Relaxed crystal structures

BaCuInF7 (C2/c), relaxed in r2SCAN:
{"group": "C2/c", "cell": {"a": 9.584, "b": 9.577, "c": 7.75, "beta": 126.76}, "sites": [["Ba", "4e", 0, 0.3883, 0.25], ["Cu", "4c", 0.25, 0.25, 0], ["In", "4a", 0, 0, 0], ["F", "4e", 0, 0.9018, 0.25], ["F", "8f", 0.1159, 0.3846, 0.0104], ["F", "8f", 0.1426, 0.1533, 0.4958], ["F", "8f", 0.2258, 0.1229, 0.1796]]}

CuF3 (Pm-3m), relaxed in r2SCAN:
{"group": "Pm-3m", "cell": {"a": 3.724}, "sites": [["Cu", "1a", 0, 0, 0], ["F", "3d", 0.5, 0, 0]]}

HeCuF3 (R-3c), relaxed in r2SCAN:
{"group": "R-3c", "cell": {"a": 5.284, "c": 12.929}, "sites": [["He", "6a", 0, 0, 0.25], ["Cu", "6b", 0, 0, 0], ["F", "18e", 0.5215, 0, 0.25]]}

CsCu2F7 (Pmma), relaxed in r2SCAN:
{"group": "Pmma", "cell": {"a": 5.332, "b": 10.108, "c": 5.297}, "sites": [["Cs", "2f", 0.25, 0.5, 0.7282], ["Cu", "4k", 0.25, 0.1794, 0.2496], ["F", "2e", 0.25, 0, 0.3331], ["F", "4g", 0, 0.1537, 0], ["F", "4h", 0, 0.2114, 0.5], ["F", "4k", 0.25, 0.359, 0.198]]}

KCuNiF6 (F-43m), relaxed in r2SCAN:
{"group": "F-43m", "cell": {"a": 7.718}, "sites": [["K", "4c", 0.25, 0.25, 0.25], ["Cu", "4a", 0, 0, 0], ["Ni", "4b", 0.5, 0.5, 0.5], ["F", "24f", 0.2488, 0, 0]]}

RbCuNiF6 (F-43m), relaxed in r2SCAN:
{"group": "F-43m", "cell": {"a": 7.805}, "sites": [["Rb", "4c", 0.25, 0.25, 0.25], ["Cu", "4a", 0, 0, 0], ["Ni", "4b", 0.5, 0.5, 0.5], ["F", "24f", 0.2484, 0, 0]]}

NaCuNiF6 (R3), relaxed in r2SCAN:
{"group": "R3", "cell": {"a": 5.319, "c": 13.05}, "sites": [["Na", "3a", 0, 0, 0.275], ["Cu", "3a", 0, 0, 0.0267], ["Ni", "3a", 0, 0, 0.5266], ["F", "9b", 0.5753, 0.0021, 0.2769], ["F", "9b", 0.4307, -0.0026, 0.7765]]}

KCuNiF6 (P4/nmm), relaxed in r2SCAN:
{"group": "P4/nmm", "origin": 1, "cell": {"a": 5.459, "c": 7.732}, "sites": [["Cu", "2a", 0, 0, 0], ["Ni", "2b", 0, 0, 0.5], ["K", "2c", 0, 0.5, 0.2528], ["F", "4d", 0.25, 0.25, 0], ["F", "4e", 0.25, 0.25, 0.5], ["F", "4f", 0, 0, 0.2474]]}
